Relaxed surfaces of SnNbO4 (C2/c)

Miller indices refer to the conventional cell with roughly a = 9.8 Å, b = 11.9 Å, c = 5.2 Å, beta = 91.0°. A slab's termination, or an adsorbate's site, needn't be the most stable one. Unless it was free, the lattice is the bulk crystal's, which may come from another functional.

A (100) slab (12 Nb, 48 O and 12 Sn atoms), relaxed in r2SCAN with the first 28 atoms held:
72
Lattice="5.2599 0 0 0 11.8773 0 0 0 29.4961" pbc="T T F"
Sn 1.116 1.365 12.295
Sn 3.746 3.881 12.295
Sn 1.116 7.996 12.295
Sn 3.746 10.512 12.295
O 0.191 3.869 13.424
O 2.821 8.009 13.424
O 3.082 2.364 13.587
O 2.878 5.198 13.615
O 0.248 6.679 13.615
O 0.452 9.513 13.587
O 4.9 0.295 13.704
O 2.27 11.582 13.704
Nb 1.169 4.877 14.628
Nb 3.799 7 14.628
Nb 3.495 1.062 14.868
Nb 0.865 10.816 14.868
O 5.024 5.644 15.792
O 2.394 6.234 15.792
O 1.786 0.741 15.881
O 1.582 3.574 15.909
O 4.212 8.303 15.909
O 4.416 11.137 15.881
O 4.473 2.07 16.072
O 1.843 9.807 16.072
Sn 0.918 2.058 17.201
Sn 3.548 4.574 17.201
Sn 0.918 7.303 17.201
Sn 3.548 9.82 17.201
Sn 1.399 2.182 7.535
Sn 1.214 7.799 7.685
O 0.743 9.672 8.613
O 3.183 2.152 8.691
O 0.593 3.556 8.82
O 3.015 7.929 8.768
O 0.524 0.72 8.865
O 2.768 5.264 9.128
O 0.238 6.473 9.064
O 3.199 11.295 9.128
Nb 4.083 1.045 9.785
Nb 1.459 10.829 9.796
Nb 1.205 4.836 9.984
Nb 3.767 6.859 10.049
O 4.684 5.171 11.072
O 1.901 9.57 11.144
O 0.096 11.605 11.113
O 2.587 0.54 11.189
O 2.088 6.585 11.168
O 4.672 8.083 11.201
O 4.747 2.239 11.321
O 2.003 3.523 11.323
O 2.662 2.416 18.173
O 5.177 3.7 18.175
O 2.077 5.399 18.307
O 5.252 9.732 18.295
O 2.576 11.231 18.328
O 5.24 0.767 18.424
O 4.568 6.211 18.383
O 2.763 8.246 18.352
Nb 0.898 10.957 19.448
Nb 3.459 1.103 19.512
Nb 0.581 4.894 19.712
Nb 3.205 6.987 19.7
O 1.896 0.674 20.368
O 1.465 6.52 20.368
O 4.426 11.343 20.433
O 4.14 5.218 20.631
O 4.072 2.383 20.676
O 1.65 9.886 20.728
O 1.482 3.787 20.805
O 3.921 8.144 20.883
Sn 3.45 10.017 21.811
Sn 3.266 3.757 21.961

A (100) slab (12 Nb, 48 O and 12 Sn atoms), relaxed in r2SCAN:
72
Lattice="5.2599 0 0 0 11.8773 0 0 0 31.5836" pbc="T T F"
O 3.113 5.581 7.613
O 0.483 6.297 7.613
Nb 1.746 5.229 8.801
Nb 4.376 6.648 8.801
O 2.416 3.774 9.72
O 5.046 8.103 9.72
O 5.068 5.251 9.82
O 2.438 6.626 9.82
O 4.954 2.36 9.877
O 2.324 9.517 9.877
Sn 1.23 1.272 10.529
Sn 3.86 10.605 10.529
Sn 4.084 3.682 11.031
Sn 1.454 8.195 11.031
O 0.548 3.833 12.127
O 3.178 8.045 12.127
O 3.233 2.237 12.208
O 3.248 5.126 12.207
O 0.618 6.751 12.207
O 0.603 9.64 12.208
O 0.296 0.567 12.366
O 2.926 11.31 12.366
Nb 1.564 4.848 13.271
Nb 4.194 7.03 13.271
Nb 3.935 1.014 13.442
Nb 1.305 10.863 13.442
O 0.166 5.654 14.391
O 2.796 6.224 14.391
O 2.234 0.702 14.483
O 1.992 3.562 14.548
O 4.622 8.315 14.548
O 4.864 11.175 14.483
O 4.858 2.074 14.66
O 2.228 9.804 14.66
Sn 1.315 2.006 15.792
Sn 3.945 4.535 15.792
Sn 1.315 7.342 15.792
Sn 3.945 9.871 15.792
O 3.032 2.074 16.924
O 0.402 9.804 16.924
O 0.638 3.562 17.035
O 3.268 8.315 17.035
O 0.396 0.702 17.1
O 3.026 11.175 17.1
O 2.464 5.654 17.193
O 5.094 6.224 17.193
Nb 3.955 1.014 18.141
Nb 1.325 10.863 18.141
Nb 1.066 4.848 18.313
Nb 3.696 7.03 18.313
O 2.334 0.567 19.217
O 4.963 11.31 19.217
O 4.657 2.237 19.375
O 4.642 5.126 19.377
O 2.012 6.751 19.377
O 2.027 9.64 19.375
O 2.082 3.833 19.456
O 4.712 8.045 19.456
Sn 3.806 3.682 20.553
Sn 1.176 8.195 20.553
Sn 1.4 1.272 21.055
Sn 4.03 10.605 21.055
O 2.935 2.36 21.707
O 0.305 9.517 21.707
O 2.822 5.251 21.764
O 0.192 6.626 21.764
O 0.214 3.774 21.863
O 2.844 8.103 21.863
Nb 0.884 5.229 22.782
Nb 3.514 6.648 22.782
O 4.777 5.581 23.971
O 2.147 6.297 23.971

A (110) slab (8 Nb, 32 O and 8 Sn atoms), relaxed in r2SCAN:
48
Lattice="5.2599 0 0 0.1986 7.7026 0 0 0 30.9277" pbc="T T F"
O 1.204 6.69 7.501
Sn 2.116 2.54 8.62
O 3.079 0.621 8.756
Nb 1.79 6.979 9.074
O 0.629 1.193 9.42
O 2.854 5.39 9.357
O 3.697 2.802 10.184
O 5.299 6.614 10.169
Nb 4.268 0.894 10.454
Sn 4.324 4.831 10.547
O 2.609 0.047 11.201
O 0.808 4.027 11.175
O 5.097 1.008 12.144
O 3.425 4.975 12.309
Sn 1.558 0.195 12.918
Nb 1.68 4.055 12.855
O 2.182 2.239 13.031
O 0.802 6.089 13.117
O 3.468 7.331 13.956
O 0.226 3.908 14.082
Nb 4.359 5.669 14.214
Sn 4.12 1.884 14.451
O 2.828 4.533 14.605
O 0.794 0.475 14.908
O 4.863 5.773 16.019
O 2.829 1.715 16.323
Sn 1.537 4.364 16.477
Nb 1.298 0.579 16.714
O 0.171 2.34 16.846
O 2.388 6.619 16.971
O 4.856 0.159 17.811
O 3.475 4.009 17.896
Sn 4.099 6.053 18.01
Nb 3.977 2.193 18.073
O 2.233 1.273 18.619
O 0.56 5.24 18.783
O 3.048 6.201 19.727
O 4.849 2.221 19.753
Sn 1.333 1.416 20.38
Nb 1.389 5.354 20.474
O 1.96 3.446 20.744
O 0.556 7.337 20.759
O 5.028 5.055 21.507
O 2.803 0.858 21.57
Nb 4.066 6.972 21.854
O 2.578 5.626 22.171
Sn 3.541 3.708 22.307
O 4.651 7.261 23.427

A (010) slab (8 Nb, 32 O and 8 Sn atoms), relaxed in r2SCAN:
48
Lattice="5.2599 0 0 0.3972 9.8107 0 0 0 25.447" pbc="T T F"
O 2.017 1.421 7.474
O 1.01 8.39 7.474
O 0.311 3.728 7.578
O 2.716 6.083 7.578
Sn 3.945 0 7.843
Sn 4.144 4.905 8.247
Nb 1.33 2.504 8.679
Nb 1.698 7.306 8.679
O 3.018 3.587 9.129
O 5.269 6.224 9.129
O 5.025 1.408 9.261
O 3.262 8.402 9.261
O 2.439 1.515 10.24
O 0.588 8.296 10.24
O 0.417 3.611 10.462
O 2.61 6.2 10.462
Nb 4.014 2.449 10.819
Nb 4.273 7.361 10.819
Sn 1.315 0 11.48
Sn 1.514 4.905 11.668
O 3.177 3.767 11.887
O 5.11 6.044 11.887
O 4.588 1.244 12.127
O 3.699 8.567 12.127
O 0.87 3.662 13.32
O 2.157 6.149 13.32
O 2.281 1.139 13.56
O 0.746 8.672 13.56
Sn 3.945 0 13.779
Sn 4.144 4.905 13.967
Nb 1.445 2.456 14.628
Nb 1.582 7.355 14.628
O 5.042 1.295 14.985
O 3.245 8.516 14.985
O 3.019 3.391 15.207
O 5.268 6.42 15.207
O 0.433 3.497 16.186
O 2.594 6.314 16.186
O 2.44 1.318 16.318
O 0.587 8.492 16.318
Nb 4.129 2.401 16.768
Nb 4.158 7.41 16.768
Sn 1.315 0 17.2
Sn 1.514 4.905 17.604
O 5.148 1.177 17.869
O 3.139 8.633 17.869
O 3.441 3.484 17.973
O 4.846 6.326 17.973

A (22-1) slab (16 Nb, 64 O and 16 Sn atoms), relaxed in r2SCAN:
96
Lattice="7.7052 0 0 -1.7202 12.7632 0 0 0 26.9375" pbc="T T F"
O 4.944 9.319 7.218
O 4.853 12.102 7.625
O 1.538 5.933 7.878
O 0.154 3.663 8.035
O 5.511 2.057 8.117
O 0.127 8.495 8.238
Sn 4.503 7.28 8.393
O 3.913 4.441 8.474
Nb 5.489 10.403 8.503
Sn 5.923 3.981 8.621
O -0.392 11.242 8.605
Nb 1.905 4.13 8.658
O 6.434 6.002 8.708
Sn 1.612 10.179 8.663
O 1.941 12.582 8.693
Nb 5.527 0.358 8.831
O 2.254 2.262 9.015
Nb 0.466 6.947 9.067
Sn 1.742 0.378 9.273
O 5.426 8.724 9.708
O 4.16 11.116 9.734
O 7.515 0.884 9.765
O 2.258 7.677 9.85
O 1.314 4.919 10.242
O 6.139 3.594 10.588
O 5.266 0.817 10.748
O 1.511 10.079 10.903
O 0.018 7.543 11.016
O 0.149 12.429 11.144
O 5.108 6.269 11.28
Nb 6.95 1.662 11.542
Sn 5.861 8.132 11.649
Nb 2.029 8.116 11.697
O 0.775 2.679 11.883
O 3.435 4.032 11.912
O -1.263 10.085 11.941
Sn 4.033 11.019 11.894
Sn 3.512 1.663 11.964
O 3.822 8.692 11.974
Nb 5.245 4.612 12.067
Sn 1.423 4.565 12.255
Nb 0.375 10.971 12.281
O 2.12 6.453 12.529
O 7.175 0.25 12.725
O 5.566 2.519 12.749
O -0.455 5.157 12.839
O 2.091 11.974 12.98
O 1.148 9.198 13.244
O 6.015 7.743 13.694
O 5.072 4.967 13.958
O -0.087 11.784 14.098
O 3.317 1.659 14.189
O 1.708 3.928 14.212
O 5.042 10.489 14.408
Nb 6.788 5.97 14.657
Sn 5.74 12.376 14.683
Nb 1.918 12.33 14.87
O 5.448 0.146 15.026
Sn 5.371 2.515 14.974
Sn 3.13 5.922 15.043
O 0.721 6.856 14.996
O 3.34 8.25 14.964
O 0.403 1.499 15.055
Nb 5.134 8.826 15.24
Sn 1.302 8.81 15.289
Nb 1.933 2.516 15.396
O 2.055 10.672 15.658
O 7.014 4.512 15.794
O -0.56 9.398 15.921
O 5.651 6.863 16.035
O 3.617 3.361 16.19
O 2.745 0.584 16.35
O 5.849 12.022 16.696
O 4.905 9.264 17.088
O 1.369 3.294 17.173
O 3.003 5.825 17.203
O 1.737 8.217 17.229
Sn 7.141 3.8 17.664
O 6.629 1.916 17.923
Nb -1.009 9.994 17.871
Nb 3.356 3.82 18.106
O 5.222 4.36 18.244
O 0.729 10.94 18.229
Nb 6.978 0.048 18.279
Sn 2.96 0.197 18.316
O -0.15 5.699 18.333
Sn 5.551 6.763 18.274
Nb 1.674 6.538 18.435
Sn 2.66 9.661 18.544
O 3.25 12.5 18.463
O -0.669 8.447 18.7
O 3.372 2.121 18.821
O 1.024 0.515 18.902
O 5.624 11.008 19.059
O 2.31 4.839 19.312
O 2.219 7.622 19.719
